Relaxed structures from a DFT study of an S vacancy near the interface of h-BN on monolayer MoS2

They can include metastable forms and reference structures, such as a clean host or a free molecule. Learned potentials proposed many of the starting structures, and made any amorphous part.

A reaction's end (B126H2Mo26N126S51), relaxed in r2SCAN+rVV10:
331
Lattice="11.4384 0 0 0 19.8119 0 0 0 16.3476" pbc="T T T"
S 1.716 0.568 1.476
S 10.031 1.316 1.522
S 6.929 2.081 1.497
S 3.849 2.847 1.526
S 0.744 3.599 1.531
S 9.139 4.387 1.504
S 6.032 5.15 1.515
S 2.954 5.891 1.538
S 11.334 6.655 1.544
S 8.253 7.427 1.536
S 5.164 8.185 1.538
S 2.094 8.941 1.544
S 10.459 9.704 1.544
S 7.378 10.468 1.543
S 4.3 11.228 1.542
S 1.224 11.985 1.541
S 9.585 12.75 1.539
S 6.511 13.518 1.541
S 3.434 14.277 1.535
S 0.351 15.021 1.523
S 8.713 15.808 1.534
S 5.65 16.578 1.534
S 2.565 17.319 1.514
S 10.904 18.04 1.478
S 7.846 18.886 1.527
S 4.774 19.612 1.521
Mo 11.405 -0.001 3.012
Mo 8.268 0.911 3.062
Mo 5.184 1.583 3.078
Mo 2.084 2.317 3.074
Mo 10.363 3.093 3.065
Mo 7.364 3.872 3.051
Mo 4.283 4.624 3.082
Mo 1.196 5.367 3.096
Mo 9.565 6.147 3.093
Mo 6.487 6.914 3.085
Mo 3.408 7.666 3.097
Mo 0.335 8.431 3.101
Mo 8.695 9.198 3.097
Mo 5.616 9.958 3.097
Mo 2.541 10.718 3.099
Mo 10.902 11.483 3.098
Mo 7.825 12.246 3.097
Mo 4.748 13.009 3.096
Mo 1.671 13.768 3.09
Mo 10.032 14.534 3.088
Mo 6.957 15.304 3.093
Mo 3.882 16.063 3.082
Mo 0.795 16.809 3.062
Mo 9.173 17.599 3.076
Mo 6.095 18.362 3.086
Mo 3.004 19.106 3.061
H 9.39 1.929 4.139
H 10.631 0.743 4.314
S 1.661 0.539 4.612
S 6.939 2.118 4.634
S 3.843 2.84 4.63
S 0.705 3.545 4.616
S 9.097 4.362 4.64
S 6.048 5.129 4.628
S 2.963 5.877 4.648
S 8.244 7.419 4.647
S 5.171 8.175 4.648
S 9.587 12.76 4.65
S 3.431 14.289 4.644
S 0.354 15.048 4.637
S 8.722 15.824 4.639
S 5.644 16.585 4.643
S 2.553 17.333 4.622
S 10.931 18.099 4.613
S 7.886 18.928 4.613
S 4.754 19.617 4.632
S 11.328 6.647 4.653
S 2.097 8.94 4.655
S 10.456 9.706 4.654
S 7.378 10.467 4.652
S 4.302 11.23 4.654
S 1.224 11.995 4.651
S 6.511 13.523 4.651
B 4.938 0.152 7.939
N 8.752 0.153 7.909
B 2.487 0.625 7.934
N 6.301 0.624 7.925
B 0.037 1.097 7.921
N 3.849 1.096 7.934
N 1.398 1.569 7.945
B 9.024 1.568 7.927
B 6.573 2.04 7.935
N 10.386 2.041 7.926
B 4.121 2.512 7.946
N 5.483 2.983 7.94
N 6.301 7.228 7.948
B 10.658 16.662 7.927
N 0.582 17.133 7.923
N 9.568 17.606 7.916
B 0.854 18.549 7.914
N 2.216 19.021 7.93
B 9.841 19.021 7.904
B 7.39 19.492 7.928
N 11.203 19.493 7.898
N 7.935 2.512 7.951
B 1.67 2.984 7.983
N 3.031 3.456 7.976
B 10.659 3.455 7.994
N 0.581 3.927 8.024
B 8.208 3.927 7.983
B 5.756 4.399 7.953
N 9.569 4.398 8.021
B 3.303 4.87 7.983
N 7.118 4.87 7.973
B 0.853 5.341 8.039
N 4.666 5.342 7.956
N 2.214 5.813 8.017
B 9.841 5.813 8.036
B 7.39 6.285 7.977
B 4.938 6.757 7.951
N 8.752 6.756 8.011
B 2.486 7.228 7.993
B 0.036 7.699 8.023
N 3.848 7.7 7.956
N 1.397 8.171 8.002
B 9.024 8.171 7.994
B 6.573 8.644 7.955
N 10.385 8.643 8.002
B 4.121 9.116 7.959
N 7.935 9.115 7.968
B 1.67 9.587 7.979
N 5.483 9.588 7.957
N 3.032 10.059 7.972
B 10.657 10.058 7.978
N 0.581 10.53 7.971
B 8.206 10.531 7.978
B 5.756 11.004 7.996
N 9.568 11.002 7.971
B 3.305 11.475 7.999
N 7.117 11.475 8.002
B 0.854 11.946 7.974
N 4.667 11.947 8.026
N 2.216 12.418 8
B 9.84 12.418 7.975
B 7.389 12.89 8.025
N 11.203 12.889 7.965
N 8.751 13.362 8.001
B 2.489 13.833 8.016
B 0.037 14.304 7.964
N 1.399 14.775 7.983
B 9.023 14.776 7.987
B 6.572 15.248 8.046
N 10.385 15.247 7.952
B 4.122 15.719 8.041
N 7.933 15.72 8.008
B 1.672 16.19 7.968
N 5.483 16.191 8.048
N 3.033 16.662 7.999
B 8.206 17.134 7.961
B 5.755 17.605 7.995
B 3.305 18.077 7.966
N 7.117 18.077 7.96
N 4.666 18.549 7.97
N 11.202 6.284 8.055
B 4.939 13.362 8.056
N 6.3 13.833 8.065
N 3.85 14.304 8.058
N 4.935 0.153 11.233
B 8.747 0.153 11.225
N 2.483 0.625 11.229
B 6.296 0.625 11.231
N 0.032 1.096 11.222
B 3.845 1.097 11.232
B 1.394 1.568 11.227
N 9.02 1.568 11.223
N 6.568 2.04 11.232
B 10.381 2.04 11.225
N 4.117 2.512 11.236
B 7.93 2.512 11.23
N 1.667 2.983 11.233
B 5.479 2.983 11.238
B 3.028 3.455 11.239
N 10.654 3.455 11.231
B 0.577 3.927 11.237
N 8.202 3.927 11.237
N 5.751 4.399 11.245
B 9.564 4.399 11.239
N 3.3 4.87 11.248
B 7.113 4.87 11.246
N 0.849 5.342 11.248
N 9.836 5.814 11.249
B 7.93 15.72 11.25
N 1.666 16.192 11.245
B 5.479 16.191 11.249
B 3.028 16.663 11.244
N 10.654 16.663 11.24
B 0.577 17.135 11.238
N 8.203 17.135 11.24
N 5.752 17.607 11.241
B 9.564 17.607 11.235
N 3.3 18.078 11.237
B 7.113 18.078 11.237
N 0.849 18.55 11.23
B 4.662 18.55 11.237
B 2.211 19.022 11.231
N 9.837 19.022 11.226
N 7.386 19.494 11.229
B 11.198 19.493 11.225
B 4.662 5.342 11.252
B 2.211 5.814 11.253
N 7.385 6.285 11.255
B 11.198 6.286 11.253
N 4.934 6.757 11.26
B 8.747 6.757 11.257
N 2.483 7.229 11.262
B 6.296 7.229 11.261
N 0.032 7.701 11.262
B 3.845 7.701 11.264
B 1.394 8.172 11.265
N 9.02 8.172 11.265
N 6.569 8.644 11.268
B 10.381 8.644 11.266
N 4.117 9.116 11.269
B 7.93 9.116 11.268
N 1.666 9.588 11.27
B 5.479 9.588 11.27
B 3.028 10.059 11.27
N 10.654 10.059 11.27
B 0.577 10.531 11.269
N 8.203 10.531 11.27
N 5.752 11.002 11.27
B 9.564 11.003 11.269
N 3.3 11.474 11.269
B 7.113 11.474 11.269
N 0.849 11.946 11.267
B 4.662 11.946 11.268
B 2.211 12.418 11.266
N 9.837 12.418 11.266
N 7.386 12.889 11.266
B 11.198 12.889 11.264
N 4.934 13.361 11.264
B 8.747 13.361 11.262
N 2.483 13.833 11.26
B 6.296 13.833 11.261
N 0.032 14.305 11.256
B 3.845 14.305 11.259
B 1.394 14.776 11.254
N 9.02 14.776 11.255
N 6.569 15.248 11.254
B 10.381 15.248 11.25
N 4.117 15.72 11.251
B 10.651 3.454 14.448
N 0.574 3.926 14.441
N 9.562 4.397 14.447
B 4.931 0.151 14.529
N 8.744 0.152 14.53
B 2.48 0.624 14.524
N 6.293 0.623 14.534
B 0.029 1.096 14.504
N 3.841 1.095 14.534
N 1.391 1.568 14.498
B 9.017 1.567 14.503
B 6.566 2.038 14.529
N 10.379 2.04 14.476
B 4.113 2.511 14.531
N 7.928 2.511 14.504
B 1.662 2.983 14.479
N 5.476 2.982 14.541
N 3.024 3.455 14.505
B 8.201 3.926 14.488
B 5.748 4.397 14.541
B 3.296 4.869 14.518
N 7.111 4.868 14.523
B 0.845 5.341 14.46
N 2.207 5.813 14.496
B 9.834 5.812 14.466
B 7.383 6.284 14.536
N 11.195 6.284 14.46
N 8.745 6.755 14.508
B 2.479 7.227 14.536
B 0.028 7.698 14.509
N 1.39 8.17 14.536
B 9.017 8.17 14.539
N 10.378 8.642 14.535
B 5.748 11.003 14.546
B 3.298 11.474 14.54
N 7.11 11.474 14.539
N 4.66 11.946 14.514
N 2.209 12.417 14.534
B 7.382 12.889 14.509
B 4.932 13.36 14.475
N 8.743 13.361 14.529
B 2.482 13.832 14.505
N 6.293 13.832 14.464
B 0.03 14.304 14.549
N 3.843 14.303 14.462
N 1.392 14.774 14.524
B 9.015 14.776 14.525
B 6.565 15.247 14.466
N 10.378 15.247 14.55
B 4.114 15.718 14.463
N 7.926 15.719 14.495
B 1.664 16.19 14.52
N 5.476 16.19 14.454
N 3.025 16.661 14.488
N 0.574 17.133 14.549
B 8.198 17.133 14.517
B 5.748 17.604 14.489
N 9.56 17.605 14.546
B 3.297 18.076 14.509
N 7.109 18.076 14.51
B 0.846 18.549 14.542
N 4.659 18.548 14.506
N 2.208 19.02 14.531
B 9.833 19.021 14.541
B 7.382 19.491 14.527
N 11.195 19.493 14.541
N 4.658 5.34 14.551
B 4.931 6.755 14.572
N 6.293 7.227 14.579
N 3.841 7.699 14.577
B 6.566 8.643 14.581
B 4.114 9.115 14.581
N 7.927 9.114 14.571
B 1.663 9.586 14.562
N 5.476 9.587 14.584
N 3.025 10.058 14.571
B 10.65 10.057 14.563
N 0.574 10.529 14.57
B 8.199 10.53 14.563
N 9.561 11.002 14.57
B 0.847 11.945 14.561
B 9.833 12.417 14.559
N 11.195 12.889 14.564
B 10.65 16.662 14.551

A reaction's end (B126Mo26N126S51), relaxed in r2SCAN+rVV10:
329
Lattice="11.4384 0 0 0 19.8119 0 0 0 16.3476" pbc="T T T"
S 10.112 1.225 1.442
S 1.738 0.448 1.491
S 7.038 1.966 1.486
S 3.956 2.744 1.514
S 0.856 3.516 1.491
S 9.256 4.27 1.492
S 6.153 5.037 1.521
S 3.069 5.799 1.535
S 11.436 6.564 1.543
S 8.359 7.322 1.545
S 5.273 8.085 1.549
S 0.436 14.956 1.549
S 8.795 15.712 1.535
S 5.714 16.479 1.544
S 2.633 17.234 1.542
S 11.008 18.012 1.497
S 7.905 18.779 1.495
S 4.827 19.515 1.528
S 2.196 8.851 1.556
S 10.556 9.612 1.558
S 7.476 10.369 1.558
S 4.394 11.134 1.56
S 1.315 11.902 1.562
S 9.675 12.661 1.556
S 6.595 13.421 1.555
S 3.514 14.188 1.558
Mo 11.391 0.002 3.014
Mo 8.406 0.739 3.011
Mo 2.168 2.231 3.048
Mo 10.54 2.946 3.01
Mo 7.495 3.74 3.046
Mo 5.282 1.476 3.07
Mo 4.392 4.517 3.076
Mo 1.305 5.273 3.085
Mo 9.68 6.031 3.089
Mo 6.597 6.804 3.093
Mo 3.513 7.567 3.102
Mo 0.436 8.334 3.109
Mo 8.796 9.093 3.11
Mo 5.714 9.859 3.111
Mo 2.635 10.627 3.115
Mo 10.994 11.392 3.114
Mo 7.915 12.153 3.111
Mo 4.835 12.918 3.114
Mo 1.752 13.689 3.113
Mo 10.114 14.453 3.101
Mo 7.037 15.214 3.099
Mo 3.956 15.976 3.106
Mo 0.869 16.75 3.092
Mo 9.241 17.525 3.058
Mo 6.161 18.269 3.085
Mo 3.059 19.018 3.083
S 1.673 0.493 4.606
S 7.106 1.97 4.598
S 3.941 2.734 4.616
S 0.819 3.439 4.604
S 9.252 4.178 4.605
S 6.167 5.001 4.621
S 3.071 5.77 4.643
S 8.803 15.752 4.637
S 10.963 18.088 4.612
S 7.972 18.825 4.608
S 4.828 19.534 4.638
S 11.434 6.539 4.652
S 8.357 7.295 4.653
S 5.277 8.067 4.656
S 2.199 8.838 4.664
S 10.555 9.606 4.666
S 7.476 10.367 4.665
S 4.397 11.132 4.668
S 1.314 11.905 4.668
S 9.675 12.673 4.663
S 6.601 13.434 4.662
S 3.514 14.198 4.666
S 0.426 14.977 4.658
S 5.728 16.498 4.653
S 2.625 17.255 4.652
B 4.902 0.164 7.939
N 8.715 0.165 7.906
B 2.451 0.637 7.928
N 6.264 0.636 7.923
B 0 1.109 7.914
N 3.813 1.108 7.927
N 1.362 1.581 7.932
B 8.987 1.581 7.923
B 6.537 2.052 7.931
N 10.349 2.053 7.922
B 4.085 2.524 7.931
N 7.899 2.524 7.949
N 5.447 2.996 7.931
N 4.63 5.354 7.95
B 10.621 16.674 7.933
N 0.545 17.145 7.935
N 9.531 17.617 7.914
B 0.817 18.561 7.92
N 2.179 19.032 7.934
B 9.804 19.033 7.902
B 7.353 19.504 7.926
N 11.166 19.505 7.898
B 1.633 2.996 7.961
N 2.995 3.468 7.952
B 10.621 3.467 7.984
N 0.544 3.939 8.002
B 8.171 3.939 7.987
B 5.72 4.411 7.952
N 9.532 4.41 8.021
B 3.267 4.883 7.965
N 7.082 4.882 7.985
B 0.816 5.354 8.023
N 2.177 5.826 7.998
B 9.804 5.825 8.044
B 7.354 6.297 7.997
B 4.902 6.769 7.954
N 8.715 6.768 8.035
B 2.45 7.241 7.985
N 6.264 7.24 7.966
B -0.001 7.711 8.029
N 3.812 7.712 7.953
N 1.36 8.184 8.001
B 8.987 8.183 8.015
B 6.536 8.656 7.97
N 10.348 8.655 8.02
B 4.085 9.128 7.962
N 7.898 9.127 7.987
B 1.633 9.599 7.986
N 5.447 9.6 7.963
N 2.996 10.072 7.977
B 10.621 10.07 7.992
N 0.544 10.542 7.985
B 8.17 10.543 7.987
B 5.719 11.015 7.999
N 9.531 11.014 7.981
B 3.269 11.487 8.011
N 7.08 11.487 8.002
B 0.818 11.958 7.992
N 4.63 11.959 8.033
N 2.179 12.43 8.02
B 9.804 12.43 7.981
B 7.352 12.902 8.022
N 11.166 12.901 7.98
N 8.714 13.373 7.997
B 2.452 13.845 8.04
B 0.001 14.316 7.98
N 1.363 14.787 8.01
B 8.986 14.788 7.984
B 6.535 15.26 8.046
N 10.348 15.259 7.958
N 7.896 15.732 8.001
B 1.635 16.202 7.991
N 2.996 16.674 8.024
B 8.169 17.146 7.957
B 5.718 17.617 8.001
B 3.268 18.088 7.98
N 7.08 18.089 7.957
N 4.629 18.561 7.979
N 11.165 6.297 8.054
B 4.902 13.374 8.065
N 6.263 13.845 8.064
N 3.813 14.317 8.079
B 4.085 15.731 8.061
N 5.446 16.203 8.058
N 4.902 0.161 11.23
B 8.714 0.161 11.221
N 2.45 0.632 11.225
B 6.263 0.633 11.226
N -0.001 1.104 11.216
B 3.812 1.104 11.227
B 1.361 1.576 11.221
N 8.987 1.576 11.216
N 6.535 2.048 11.224
B 10.348 2.048 11.217
N 4.085 2.519 11.229
B 7.897 2.52 11.222
N 1.634 2.991 11.225
B 5.446 2.991 11.231
B 2.995 3.463 11.232
N 10.621 3.463 11.222
B 0.544 3.935 11.23
N 8.169 3.935 11.23
N 5.718 4.406 11.24
B 9.531 4.406 11.232
N 3.268 4.878 11.244
B 7.08 4.878 11.241
N 0.817 5.35 11.243
B 4.629 5.35 11.248
B 2.178 5.821 11.25
N 9.804 5.821 11.246
N 10.621 16.671 11.246
B 0.544 17.142 11.244
N 8.17 17.143 11.244
N 5.719 17.614 11.245
B 9.531 17.614 11.238
N 3.268 18.086 11.241
B 7.08 18.086 11.238
N 0.816 18.558 11.231
B 4.629 18.558 11.238
B 2.178 19.029 11.232
N 9.804 19.029 11.225
N 7.353 19.501 11.227
B 11.166 19.501 11.223
N 7.352 6.293 11.254
B 11.165 6.293 11.251
N 4.901 6.765 11.261
B 8.714 6.765 11.257
N 2.451 7.237 11.263
B 6.263 7.236 11.264
N -0.001 7.708 11.265
B 3.812 7.708 11.268
B 1.361 8.18 11.269
N 8.987 8.18 11.269
N 6.536 8.652 11.274
B 10.348 8.652 11.272
N 4.085 9.123 11.277
B 7.897 9.123 11.275
N 1.633 9.595 11.278
B 5.446 9.595 11.278
B 2.995 10.067 11.28
N 10.621 10.067 11.279
B 0.544 10.539 11.28
N 8.17 10.538 11.28
N 5.719 11.01 11.282
B 9.531 11.01 11.28
N 3.267 11.482 11.282
B 7.08 11.482 11.28
N 0.816 11.954 11.28
B 4.629 11.954 11.28
B 2.178 12.425 11.279
N 9.804 12.425 11.278
N 7.353 12.897 11.277
B 11.165 12.897 11.276
N 4.902 13.369 11.276
B 8.714 13.369 11.274
N 2.45 13.841 11.273
B 6.263 13.84 11.273
N -0.001 14.312 11.268
B 3.812 14.312 11.271
B 1.361 14.784 11.266
N 8.987 14.784 11.264
N 6.536 15.256 11.263
B 10.348 15.255 11.26
N 4.084 15.727 11.261
B 7.897 15.727 11.257
N 1.633 16.199 11.254
B 5.446 16.199 11.257
B 2.995 16.671 11.252
B 10.62 3.46 14.434
N 0.543 3.932 14.44
N 9.531 4.403 14.426
B 4.901 0.156 14.522
N 8.714 0.158 14.522
B 2.449 0.629 14.521
N 6.262 0.628 14.524
N 3.811 1.1 14.531
B 11.437 1.102 14.497
N 1.36 1.573 14.499
B 8.987 1.573 14.486
B 6.536 2.044 14.515
N 10.348 2.045 14.459
B 4.084 2.516 14.53
N 7.898 2.516 14.482
B 1.632 2.989 14.482
N 5.446 2.987 14.531
N 2.994 3.46 14.513
B 8.17 3.931 14.465
B 5.719 4.402 14.53
B 3.266 4.875 14.525
N 7.081 4.874 14.499
B 0.815 5.346 14.463
N 2.176 5.818 14.508
B 9.803 5.818 14.45
B 7.353 6.289 14.518
N 11.164 6.289 14.456
N 8.714 6.76 14.489
B 2.449 7.232 14.549
B 11.436 7.703 14.511
N 1.359 8.175 14.547
B 8.986 8.175 14.531
N 10.347 8.647 14.535
N 4.629 11.951 14.534
N 2.179 12.422 14.544
B 7.351 12.894 14.536
B 4.901 13.365 14.494
B 2.451 13.837 14.512
N 6.263 13.837 14.489
N 3.812 14.308 14.471
N 1.362 14.78 14.525
B 8.985 14.781 14.545
B 6.534 15.252 14.483
B 4.084 15.723 14.466
N 7.896 15.724 14.514
B 1.634 16.194 14.517
N 5.445 16.195 14.46
N 2.995 16.666 14.484
N 0.544 17.138 14.546
B 8.168 17.138 14.526
B 5.717 17.609 14.488
B 3.267 18.081 14.502
N 7.079 18.082 14.511
B 0.816 18.554 14.537
N 4.628 18.553 14.499
N 2.178 19.025 14.524
B 9.803 19.026 14.539
B 7.352 19.497 14.521
N 11.165 19.498 14.536
N 4.628 5.345 14.552
B 4.901 6.76 14.573
N 6.264 7.231 14.569
N 3.811 7.704 14.589
B 6.536 8.647 14.582
B 4.084 9.12 14.594
N 7.897 9.119 14.571
B 1.633 9.591 14.575
N 5.446 9.592 14.597
N 2.995 10.063 14.587
B 10.62 10.062 14.572
N 0.544 10.534 14.581
B 8.169 10.535 14.576
B 5.718 11.007 14.566
N 9.531 11.006 14.584
B 3.268 11.479 14.556
N 7.08 11.479 14.563
B 0.817 11.95 14.572
B 9.803 12.422 14.578
N 11.165 12.893 14.577
N 8.713 13.366 14.555
B 0 14.309 14.558
N 10.348 15.252 14.562
B 10.62 16.667 14.556
N 9.53 17.611 14.555

A reaction's end (B126H2Mo26N126S51), relaxed in HSE06+D3(BJ):
331
Lattice="11.4384 0 0 0 19.8119 0 0 0 16.3476" pbc="T T T"
S 10.053 1.04 1.433
S 1.682 0.261 1.485
S 6.973 1.781 1.48
S 3.897 2.56 1.515
S 0.799 3.335 1.484
S 9.195 4.089 1.484
S 6.091 4.853 1.521
S 3.01 5.614 1.535
S 11.376 6.38 1.542
S 8.297 7.138 1.543
S 5.212 7.901 1.549
S 0.375 14.766 1.548
S 8.735 15.524 1.534
S 5.652 16.29 1.544
S 2.574 17.046 1.542
S 10.952 17.823 1.491
S 7.841 18.593 1.489
S 4.766 19.329 1.529
S 2.137 8.666 1.555
S 10.496 9.428 1.557
S 7.415 10.185 1.557
S 4.335 10.95 1.559
S 1.256 11.717 1.56
S 9.615 12.475 1.555
S 6.534 13.235 1.555
S 3.453 14.001 1.558
Mo 8.342 0.556 2.974
Mo 5.221 1.291 3.048
Mo 2.107 2.045 3.021
Mo 10.482 2.765 2.97
Mo 7.435 3.554 3.019
Mo 9.181 17.341 3.03
Mo 11.337 19.629 2.977
Mo 4.332 4.332 3.055
Mo 1.245 5.089 3.061
Mo 9.619 5.847 3.063
Mo 6.537 6.619 3.07
Mo 3.454 7.383 3.08
Mo 0.377 8.15 3.085
Mo 8.735 8.909 3.087
Mo 5.654 9.674 3.088
Mo 2.576 10.442 3.091
Mo 10.934 11.207 3.09
Mo 7.855 11.967 3.088
Mo 4.775 12.731 3.09
Mo 1.692 13.501 3.09
Mo 10.054 14.266 3.078
Mo 6.977 15.027 3.077
Mo 3.895 15.788 3.084
Mo 0.809 16.561 3.068
Mo 6.098 18.082 3.062
Mo 2.999 18.832 3.061
S 7.047 1.786 4.55
S 1.612 0.309 4.558
S 3.877 2.549 4.571
S 0.757 3.253 4.554
S 9.194 3.992 4.554
S 6.11 4.814 4.575
S 3.01 5.585 4.598
S 11.373 6.353 4.604
S 8.296 7.11 4.606
S 5.217 7.883 4.611
S 2.139 8.654 4.618
S 10.495 9.422 4.62
S 7.416 10.182 4.619
S 4.337 10.947 4.622
S 1.255 11.719 4.622
S 9.615 12.487 4.617
S 6.541 13.247 4.616
S 3.454 14.009 4.62
S 0.366 14.789 4.612
S 8.744 15.569 4.59
S 5.667 16.31 4.608
S 2.563 17.067 4.607
S 10.907 17.901 4.559
S 7.909 18.641 4.555
S 4.768 19.348 4.594
H 10.161 1.071 5.558
H 9.769 0.579 5.947
B 4.92 0.214 7.931
B 2.469 0.687 7.931
N 6.282 0.687 7.939
N 3.831 1.158 7.906
B 6.555 2.102 7.932
B 4.103 2.574 7.893
B 1.652 3.047 7.945
N 5.466 3.046 7.892
N 3.013 3.518 7.904
B 5.739 4.461 7.898
B 3.286 4.934 7.905
N 7.101 4.933 7.933
N 4.648 5.405 7.886
N 2.196 5.877 7.937
B 7.373 6.348 7.936
B 4.921 6.82 7.887
B 2.469 7.292 7.921
N 6.283 7.291 7.899
N 3.83 7.763 7.885
N 1.379 8.235 7.939
B 6.555 8.706 7.894
B 4.103 9.178 7.879
N 7.917 9.177 7.914
B 1.652 9.649 7.909
N 5.466 9.65 7.874
N 3.014 10.122 7.886
B 10.639 10.121 7.918
N 0.563 10.593 7.904
B 8.189 10.593 7.901
B 5.738 11.066 7.895
N 9.55 11.065 7.897
B 3.287 11.537 7.904
N 7.099 11.538 7.899
B 0.836 12.008 7.896
N 4.649 12.01 7.916
N 2.198 12.481 7.912
B 9.822 12.48 7.89
B 7.371 12.953 7.922
N 11.185 12.952 7.888
N 8.733 13.425 7.907
B 2.471 13.896 7.942
B 0.019 14.367 7.906
N 1.381 14.839 7.934
B 9.005 14.84 7.924
N 10.367 15.311 7.912
B 10.64 16.725 7.937
N 0.564 17.197 7.939
N 2.197 19.083 7.943
N 8.732 0.215 8.027
B 0.018 1.16 8.008
N 1.38 1.631 7.954
B 9.006 1.633 8.028
N 10.368 2.105 8.047
N 7.917 2.575 7.977
B 10.64 3.519 8.014
N 0.563 3.991 7.981
B 8.19 3.99 7.972
N 9.551 4.462 8.002
B 0.835 5.406 7.975
B 9.823 5.877 7.997
N 11.184 6.349 8.001
N 8.734 6.819 7.975
B 0.018 7.763 7.97
B 9.006 8.234 7.952
N 10.367 8.706 7.959
B 4.921 13.425 7.956
N 6.282 13.896 7.963
N 3.832 14.367 7.98
B 6.554 15.311 7.978
B 4.104 15.782 7.993
N 7.915 15.783 7.959
B 1.654 16.253 7.951
N 5.465 16.254 8.002
N 3.015 16.725 7.981
B 8.188 17.197 7.967
B 5.736 17.668 7.982
N 9.55 17.669 7.964
B 3.286 18.14 7.962
N 7.098 18.14 7.975
B 0.835 18.612 7.961
N 4.648 18.611 7.964
B 9.823 19.082 8.011
B 7.37 19.555 7.981
N 11.185 19.556 8.005
N 4.921 0.215 11.261
B 8.734 0.215 11.277
N 2.47 0.687 11.264
B 6.283 0.687 11.266
N 0.019 1.158 11.277
B 3.832 1.159 11.26
B 1.381 1.63 11.268
N 9.006 1.63 11.277
N 6.555 2.102 11.264
B 10.368 2.102 11.274
N 4.104 2.574 11.257
B 7.917 2.574 11.268
N 1.653 3.045 11.261
B 5.466 3.045 11.258
B 3.015 3.517 11.256
N 10.64 3.517 11.267
B 0.564 3.989 11.261
N 8.189 3.989 11.262
N 5.738 4.46 11.254
B 9.551 4.461 11.262
N 3.287 4.932 11.252
B 7.1 4.932 11.256
N 0.836 5.404 11.255
B 4.649 5.404 11.251
B 2.198 5.876 11.252
N 9.823 5.876 11.256
N 7.372 6.347 11.253
B 11.185 6.348 11.254
N 4.921 6.819 11.25
B 8.734 6.819 11.254
N 2.47 7.291 11.251
B 6.283 7.291 11.252
N 0.019 7.763 11.253
B 3.832 7.762 11.251
B 1.381 8.234 11.252
N 9.006 8.234 11.253
N 6.555 8.706 11.253
B 10.368 8.706 11.254
N 4.104 9.178 11.252
B 7.917 9.178 11.254
N 1.653 9.649 11.254
B 5.466 9.649 11.253
B 3.015 10.121 11.254
N 10.64 10.121 11.255
B 0.564 10.593 11.255
N 8.189 10.593 11.255
N 5.738 11.064 11.255
B 9.551 11.064 11.256
N 3.287 11.536 11.255
B 7.1 11.536 11.256
N 0.836 12.008 11.257
B 4.649 12.008 11.255
B 2.198 12.479 11.256
N 9.823 12.479 11.257
N 7.372 12.951 11.257
B 11.185 12.951 11.258
N 4.921 13.423 11.256
B 8.734 13.423 11.259
N 2.47 13.895 11.257
B 6.283 13.894 11.257
N 0.019 14.366 11.26
B 3.832 14.366 11.257
B 1.381 14.838 11.26
N 9.006 14.838 11.262
N 6.555 15.31 11.259
B 10.368 15.309 11.264
N 4.104 15.781 11.258
B 7.917 15.781 11.263
N 1.653 16.253 11.262
B 5.466 16.253 11.259
B 3.015 16.725 11.26
N 10.64 16.725 11.269
B 0.564 17.196 11.268
N 8.189 17.197 11.268
N 5.738 17.668 11.261
B 9.551 17.668 11.273
N 3.287 18.14 11.261
B 7.1 18.14 11.268
N 0.836 18.612 11.272
B 4.649 18.612 11.261
B 2.198 19.083 11.266
N 9.823 19.083 11.28
N 7.372 19.555 11.272
B 11.185 19.555 11.277
B 10.641 3.517 14.521
N 0.564 3.989 14.52
B 8.191 3.988 14.543
N 9.552 4.46 14.503
B 0.835 5.404 14.518
B 9.824 5.875 14.501
N 11.185 6.347 14.497
N 8.734 6.817 14.524
B 0.018 7.761 14.534
N 3.833 14.365 14.533
B 6.555 15.309 14.532
B 4.104 15.78 14.514
N 5.465 16.252 14.502
N 3.015 16.723 14.525
B 5.737 17.666 14.523
B 3.287 18.137 14.541
N 7.099 18.138 14.546
N 4.648 18.609 14.534
B 4.92 0.212 14.571
N 8.733 0.214 14.591
B 2.47 0.685 14.585
N 6.282 0.685 14.581
B 0.019 1.158 14.582
N 3.831 1.156 14.592
N 1.381 1.63 14.582
B 9.007 1.63 14.573
B 6.556 2.1 14.59
N 10.369 2.102 14.557
B 4.104 2.572 14.602
N 7.918 2.573 14.57
B 1.652 3.046 14.564
N 5.466 3.044 14.605
N 3.014 3.517 14.587
B 5.739 4.46 14.595
B 3.286 4.932 14.583
N 7.101 4.931 14.563
N 4.649 5.403 14.603
N 2.197 5.875 14.553
B 7.373 6.346 14.561
B 4.921 6.818 14.609
B 2.469 7.29 14.578
N 6.284 7.289 14.601
N 3.831 7.761 14.616
N 1.379 8.233 14.567
B 9.006 8.232 14.555
B 6.556 8.704 14.613
N 10.367 8.704 14.551
B 4.104 9.176 14.629
N 7.917 9.175 14.596
B 1.652 9.647 14.603
N 5.466 9.648 14.636
N 3.014 10.12 14.626
B 10.64 10.118 14.596
N 0.563 10.591 14.611
B 8.189 10.591 14.613
B 5.738 11.064 14.619
N 9.551 11.063 14.617
B 3.288 11.535 14.612
N 7.1 11.536 14.615
B 0.837 12.006 14.62
N 4.649 12.008 14.6
N 2.199 12.479 14.604
B 9.823 12.479 14.625
B 7.372 12.951 14.593
N 11.185 12.95 14.627
B 4.922 13.423 14.558
N 8.733 13.423 14.608
B 2.471 13.894 14.571
N 6.283 13.895 14.55
B 0.02 14.366 14.61
N 1.382 14.837 14.579
B 9.005 14.838 14.595
N 10.368 15.309 14.609
N 7.916 15.781 14.557
B 1.654 16.251 14.562
B 10.64 16.724 14.601
N 0.565 17.195 14.588
B 8.188 17.195 14.566
N 9.55 17.667 14.598
B 0.837 18.61 14.588
N 2.198 19.081 14.572
B 9.823 19.082 14.599
B 7.371 19.553 14.573
N 11.185 19.554 14.604
